Relaxed structures: amorphous Si64La36 oxynitride with 21% N

A learned potential made each cell by melting and quenching, and set its density. DFT then relaxed only the atoms.

A cell of the glass (La11N11O40Si20), relaxed in r2SCAN:
82
Lattice="10.5274 0 0 0 10.5274 0 0 0 10.5274" pbc="T T T"
O 8.46 0.13 0.008
N 2.024 5.46 0.125
O 0.192 8.175 0.1
O 2.876 8.165 0.055
O 3.316 3.114 0.457
Si 6.32 5.759 0.544
O 1.814 10.452 0.486
La 10.22 1.424 0.679
O 4.63 6.15 0.671
N 5.938 1.473 0.817
La 10.036 6.022 0.786
N 6.45 4.158 1.123
N 7.361 7.032 1.062
La 4.277 10.044 1.273
O 9.995 3.505 1.923
Si 6.387 2.656 2
La 3.314 4.471 2.481
Si 7.175 7.978 2.496
O 7.57 9.615 2.504
O 5.483 8.234 2.6
O 9.963 0.269 2.674
O 3.053 7.376 2.719
N 7.907 1.966 2.757
O 0.386 6.48 2.844
Si 8.41 0.313 3.192
N 5.194 2.806 3.215
Si 9.093 3.188 3.239
O 2.58 2.472 3.52
Si 1.638 7.149 3.611
Si 4.479 7.361 3.552
O 4.93 5.84 3.7
N 3.817 0.141 3.85
O 7.768 7.316 3.827
Si 4.031 1.861 3.978
O 8.42 4.464 3.953
La 1.23 0.387 4.18
O 1.238 8.58 4.166
O 10.058 2.501 4.422
O 2.15 5.912 4.571
O 8.509 0.066 4.817
O 4.338 8.155 4.962
La 6.279 4.55 5.134
La 9.393 6.362 5.21
Si 4.045 9.72 5.266
O 4.221 2.25 5.612
Si 10.383 2.767 6.028
O 5.253 10.419 6.128
O 1.256 1.967 6.209
O 2.657 9.765 6.218
O 0.118 9.947 6.222
Si 9.102 0.016 6.343
O 0.049 4.315 6.382
Si 5.129 1.407 6.677
O 6.528 2.317 6.687
N 7.763 5.572 6.675
La 2.302 5.446 6.828
O 4.815 5.428 6.844
O 1.041 7.443 6.785
N 9.212 1.708 6.912
Si 1.304 9.011 6.989
O 8.316 9.64 7.355
Si 7.816 2.186 7.752
O 5.883 7.847 7.865
O 4.422 1.438 8.114
Si 5.269 6.41 8.075
La 2.097 1.336 8.226
Si 7.884 5.223 8.295
O 2.932 3.796 8.545
O 8.013 3.573 8.564
N 1.444 9.566 8.562
O 3.735 6.535 8.769
O 7.028 1.308 8.875
La 7.736 8.3 9.124
N 6.353 5.588 9.235
O 8.993 6.031 9.155
La 5.295 3.218 9.583
O 0.919 2.913 9.839
Si 2.219 3.884 10.021
Si 1.459 9.047 10.169
O 6.013 9.682 10.228
Si 6.906 0.511 10.349
Si 3.269 6.583 10.339

A cell of the glass (La11N11O40Si20), relaxed in r2SCAN:
82
Lattice="10.5274 0 0 0 10.5274 0 0 0 10.5274" pbc="T T T"
O 1.211 2.226 0.045
N 6.226 0.061 0.115
N 0.483 6.561 0.121
La 3.274 3.388 0.395
Si 10.126 9.838 0.411
N 8.93 0.531 0.451
N 3.634 9.384 0.577
O 4.914 6.224 1.105
O 9.406 8.492 1.074
La 6.673 8.211 1.17
N 0.929 10.347 1.366
Si 0.977 1.533 1.473
O 5.492 3.772 1.749
Si 1.13 6.387 1.733
Si 2.437 9.447 1.735
O 2.203 5.144 1.811
O 7.383 2.17 1.923
Si 8.693 1.238 2.013
O 1.907 7.855 1.995
N 7.325 5.889 2.111
Si 5.742 5.393 2.237
O 10.121 2.047 2.294
O 2.195 2.072 2.416
O 4.626 1.439 2.486
Si 5.909 2.401 2.623
O 0.042 5.933 2.819
O 2.784 10.159 3.177
O 8.542 0.285 3.334
N 6.24 9.108 3.496
Si 3.326 1.243 3.693
O 5.097 5.361 3.734
La 1.291 4.069 4.051
La 8.641 6.237 4.128
O 6.251 2.603 4.17
O 3.643 3.062 4.185
Si 7.694 9.607 4.199
O 8.95 8.619 4.432
Si 4.329 4.408 4.813
O 4.434 0.522 4.9
O 2.024 1.377 4.887
Si 5.37 9.65 4.915
La 0.272 10.33 4.854
O 8.067 4.166 5.05
O 2.978 5.199 5.233
O 0.35 5.809 5.413
Si 6.827 3.309 5.534
O 4.526 8.546 5.741
N 6.943 10.072 5.719
N 5.387 4.132 6.141
O 9.318 0.792 6.326
La 2.654 7.252 6.343
O 7.08 2.132 6.648
O 0.756 8.911 6.584
Si 7.752 0.64 6.738
Si 10.119 5.399 6.796
O 8.681 6.167 6.764
O 10.332 3.785 6.938
La 3.516 1.446 7.091
Si 4.99 4.609 7.796
O 4.185 6.053 7.787
La 6.909 7.298 7.854
O 1.349 0.486 8.009
O 0.482 6.074 8.033
Si 1.073 9.394 8.142
O 7.797 0.185 8.334
O 2.374 8.448 8.417
La 10.068 2.145 8.492
O 4.197 3.364 8.494
O 6.349 5.036 8.602
O 4.292 0.262 8.705
N 10.413 9.081 9.409
Si 0.65 5.311 9.485
O 5.37 8.384 9.469
O 7.767 2.391 9.599
O 2.172 4.82 9.578
O 9.999 4.228 9.682
N 8.21 7 9.73
Si 7.487 0.809 9.881
Si 4.816 9.925 9.974
La 3.389 7.117 10.051
Si 9.694 7.612 10.173
La 7.782 4.64 10.453

A cell of the glass (La11N11O40Si20), relaxed in r2SCAN:
82
Lattice="10.5274 0 0 0 10.5274 0 0 0 10.5274" pbc="T T T"
Si 4.313 4.17 0.115
O 5.904 4.643 0.118
O 6.176 7.711 0.2
O 4.39 2.616 0.606
O 9.531 2.103 0.923
La 6.735 2.404 0.952
O 3.455 5.182 1.069
N 6.282 10.366 1.141
O 1.329 10.5 1.154
La 3.72 0.39 1.528
La 1.166 5.663 1.524
O 8.784 9.351 1.659
O 7.917 5.395 2.14
La 5.4 6.536 2.272
Si 7.326 9.606 2.289
Si 9.923 2.555 2.451
O 0.374 3.818 2.542
O 3.757 8.536 2.584
O 5.053 1.635 2.94
La 0.032 9.549 2.982
N 8.307 2.763 3.105
O 6.036 4.065 3.147
N 6.718 8.249 3.141
O 0.709 7.257 3.232
O 0.086 1.394 3.335
Si 7.689 4.417 3.38
N 7.387 0.03 3.809
O 2.638 10.504 3.871
Si 5.212 2.849 3.959
Si 3.478 9.106 4.063
O 2.263 5.553 4.231
Si 7.753 1.594 4.287
Si 6.504 9.186 4.522
N 3.804 3.42 4.604
O 4.8 6.113 4.743
Si 1.406 6.905 4.68
La 1.853 1.976 4.838
O 7.991 4.853 4.909
O 4.877 9.394 4.866
O 6.443 2.328 4.98
Si 3.624 5.031 5.022
O 2.585 8.091 5.005
O 9.872 9.585 5.26
O 8.824 1.65 5.526
O 6.974 8.513 5.91
N 0.493 6.836 6.04
Si 9.65 0.341 6.195
La 8.729 6.887 6.162
O 3.285 5.187 6.618
N 0.618 0.931 6.689
La 5.043 7.404 6.858
La 7.479 3.435 7.046
O 5.303 3.259 7.182
O 2.579 2.417 7.333
O 8.569 0.027 7.365
O 3.645 9.422 7.439
O 6.848 6.126 7.735
La 1.379 8.262 7.652
Si 4.066 2.77 8.033
O 9.219 4.805 7.972
Si 1.301 1.586 8.072
Si 2.874 5.325 8.194
O 1.277 5.173 8.39
O 9.209 8.143 8.368
O 3.265 6.849 8.49
O 4.496 1.295 8.602
Si 8.698 9.647 8.705
Si 3.676 10.411 8.684
Si 10.482 4.399 8.917
N 0.251 2.661 8.993
N 2.033 0.344 9.099
N 3.64 4.078 9.074
O 7.131 9.563 9.181
O 8.051 2.314 9.381
N 9.834 0.077 9.654
Si 9.524 1.779 9.831
La 7.801 6.149 9.816
O 4.482 9.643 9.917
O 1.029 8.451 9.996
Si 0.891 10.033 10.199
O 10.103 5.051 10.363
Si 6.065 9.296 10.384

A cell of the glass (La12N10O41Si19), relaxed in r2SCAN:
82
Lattice="10.5515 0 0 0 10.5515 0 0 0 10.5515" pbc="T T T"
O 8.533 1.42 0.706
La 5.183 3.652 0.714
La 10.153 4.807 0.724
Si 5.2 10.213 0.752
O 1.949 0.158 0.924
O 4.224 8.866 0.951
Si 2.872 1.427 1.204
O 3.463 5.181 1.301
La 7.068 7.331 1.347
O 4.498 0.952 1.464
O 6.561 9.713 1.451
N 9.437 6.776 1.836
La 0.529 9.106 1.781
N 2.427 7.419 2.247
Si 8.689 1.402 2.354
O 2.463 2.306 2.476
Si 3.879 8.259 2.489
O 1.161 4.92 2.568
Si 2.578 5.707 2.565
O 9.468 2.822 2.713
O 6.104 4.793 2.739
O 9.442 0.056 2.864
N 5.196 7.382 3.022
O 7.262 1.517 3.125
Si 9.199 6.873 3.536
O 3.911 9.649 3.468
O 7.806 7.757 3.615
Si 5.223 5.831 3.668
O 1.407 10.348 3.834
La 0.946 2.991 3.931
N 3.581 5.331 3.993
La 6.579 9.677 4.093
O 9.066 5.439 4.391
O 10.304 7.732 4.443
La 7.372 3.452 4.492
Si 2.851 10.349 4.504
O 3.058 1.367 5.026
O 6.02 5.611 5.122
O 5.497 2.357 5.423
O 1.374 4.987 5.439
La 10.207 9.978 5.384
Si 2.953 5.173 5.576
O 8.095 9.811 5.691
O 9.746 1.949 5.808
N 2.968 9.439 5.957
Si 4.076 2.182 6.075
N 5.545 8.079 6.239
O 3.384 3.709 6.36
La 10.093 6.139 6.429
Si 6.379 6.612 6.384
O 3.23 6.544 6.519
O 7.942 6.938 6.62
Si 3.92 8.077 6.59
O 7.877 3.582 6.981
Si 9.336 2.747 7.16
O 6.359 0.389 7.443
O 10.482 3.837 7.482
Si 3.003 10.207 7.521
N 3.842 1.191 7.567
O 10.171 8.747 7.637
O 5.938 5.768 7.724
La 7.57 9.149 7.854
O 3.601 8.741 8.144
O 1.524 10.475 8.17
Si 5.398 1.114 8.479
N 8.708 1.997 8.595
Si 7.405 3.222 8.655
La 1.902 3.216 8.76
Si 0.431 9.418 8.882
N 5.869 2.634 9.017
Si 6.648 5.875 9.206
O 7.31 7.352 9.469
N 7.706 4.6 9.628
O 1.456 5.24 9.725
O 9.946 10.397 9.726
O 5.266 10.535 9.713
O 1.069 8.378 9.917
Si 9.539 1.45 9.976
O 0.224 2.452 10.236
La 3.023 6.893 10.172
O 5.366 5.865 10.251
O 3.173 2.457 10.505

A cell of the glass (La11N11O40Si20), relaxed in r2SCAN:
82
Lattice="10.5274 0 0 0 10.5274 0 0 0 10.5274" pbc="T T T"
La 9.193 0.524 0.123
Si 6.061 2.96 0.178
O 7.552 3.828 0.167
O 4.94 4.06 0.436
La 5.008 6.46 0.515
N 0.754 9.546 0.608
O 2.614 6.12 0.712
Si 8.853 6.713 0.692
O 6.473 1.785 1.213
O 9.402 5.028 1.457
O 7.4 6.756 1.45
O 9.185 2.331 1.728
Si 8.463 3.754 1.675
O 10.132 7.238 1.677
La 2.394 0.54 1.796
O 4.637 0.143 1.917
Si 0.023 8.801 1.948
O 2.745 2.823 2.213
La 1.219 5.006 2.255
O 9.227 9.641 2.4
Si 5.756 1.109 2.562
O 7.431 3.964 2.877
O 5.185 6.895 3.017
O 6.844 0.146 3.279
La 7.158 8.258 3.295
O 1.018 8.731 3.301
O 0.805 1.103 3.437
N 5.272 2.498 3.497
Si 3.662 3.094 3.519
O 3.617 4.77 3.501
O 0.567 3.723 3.914
La 9.034 1.036 4.066
Si 4.747 5.794 4.143
Si 6.526 3.552 4.217
Si 1.107 2.323 4.493
O 1.255 6.423 4.467
N 2.808 2.4 4.849
Si 0.771 8.001 4.764
N 5.912 4.931 4.968
O 7.49 2.598 5.118
O 9.736 8.278 5.144
O 3.901 6.67 5.281
O 0.083 1.996 5.723
O 7.218 7.988 5.69
Si 2.332 6.399 5.784
O 2.907 10.502 5.976
N 1.823 8.058 6.127
O 8.379 10.312 6.091
Si 3.269 1.547 6.276
Si 8.579 8.712 6.288
O 2.36 5.086 6.659
O 4.809 1.756 6.788
Si 2.677 9.262 7.015
O 10.218 5.913 7.218
La 5.625 6.846 7.178
La 7.167 1.62 7.292
La 0.335 3.708 7.426
O 4.162 8.758 7.491
N 2.306 2.075 7.584
N 8.872 8.18 7.905
O 8.518 3.474 8.278
Si 9.973 6.879 8.453
N 1.882 9.87 8.454
La 3.856 3.635 8.587
O 6.461 5.146 8.675
Si 1.782 1.053 8.834
O 3.718 6.098 8.95
N 7.404 10.402 9.115
Si 7.935 4.69 9.16
Si 7.764 8.75 9.171
O 0.292 1.498 9.308
O 5.785 2.263 9.287
N 1.023 7.288 9.274
O 6.279 7.989 9.268
O 1.661 4.523 9.37
La 4.808 10.165 9.453
Si 2.192 6.032 9.647
N 8.989 5.965 9.629
Si 1.695 8.81 9.866
O 2.924 1.246 10.032
O 8.651 8.363 10.511
O 3.246 8.701 10.455

A cell of the glass (La10N10O38Si19), relaxed in r2SCAN:
77
Lattice="10.3 0 0 0 10.3 0 0 0 10.3" pbc="T T T"
O 2.099 0.061 0.029
Si 9.167 3.07 0.067
La 6.012 4.308 0.072
O 5.47 1.75 0.25
N 8.888 8.822 0.264
N 8.857 5.966 0.484
N 0.327 3.715 0.696
La 2.41 2.176 0.835
Si 8.924 0.17 0.883
O 7.945 3.261 1.138
N 3.727 4.331 1.153
Si 9.389 7.453 1.232
O 7.413 0.34 1.533
Si 10.053 5.094 1.502
N 0.622 6.644 1.609
Si 5.929 1.119 1.661
O 5.693 6.119 1.7
O 9.981 0.325 2.137
Si 4.249 5.508 2.234
La 6.309 8.238 2.216
O 5.012 10.192 2.243
O 3.301 6.862 2.302
O 8.624 7.759 2.653
Si 1.775 6.848 2.848
O 5.906 2.199 2.877
O 9.536 4.778 3.039
O 1.715 1.732 3.254
Si 0.298 0.965 3.507
O 1.418 8.264 3.532
La 7.715 3.402 3.723
O 4.604 5.226 3.874
O 1.549 5.749 4.012
O 9.575 1.992 4.231
O 7.174 5.675 4.225
La 4.134 1.159 4.554
O 5.562 7.669 4.605
La 9.24 6.706 4.722
O 0.459 10.141 4.735
Si 5.704 5.992 4.831
La 1.139 3.755 4.973
Si 1.629 8.956 4.982
O 3.052 9.552 5.216
O 7.851 8.553 5.469
O 5.902 10.275 5.659
O 5.06 2.907 5.83
Si 6.254 8.709 5.756
O 9.177 4.448 5.989
O 2.386 2.118 6.113
O 0.992 7.898 6.084
N 5.706 5.545 6.487
La 9.072 0.228 6.56
Si 4.705 4.132 6.845
O 7.88 2.248 6.944
O 3.156 4.68 6.895
O 0.13 2.591 7.158
Si 8.962 3.412 7.247
O 5.733 8.11 7.164
Si 1.647 1.994 7.543
O 1.314 0.424 7.826
Si 6.03 6.654 7.841
Si 0.625 7.747 7.764
N 9.642 8.776 7.892
La 5.679 1.157 8.069
O 5.104 3.55 8.331
N 0.256 6.182 8.324
O 3.837 10.28 8.328
N 7.683 6.875 8.523
O 2.003 8.269 8.527
O 7.377 9.834 8.517
O 2.207 2.792 8.82
Si 2.373 9.867 8.832
N 8.727 4.026 8.858
Si 8.31 8.553 8.861
Si 9.026 5.781 9.044
O 4.989 6.219 8.997
La 2.609 5.289 9.062
O 9.238 1.405 10.123
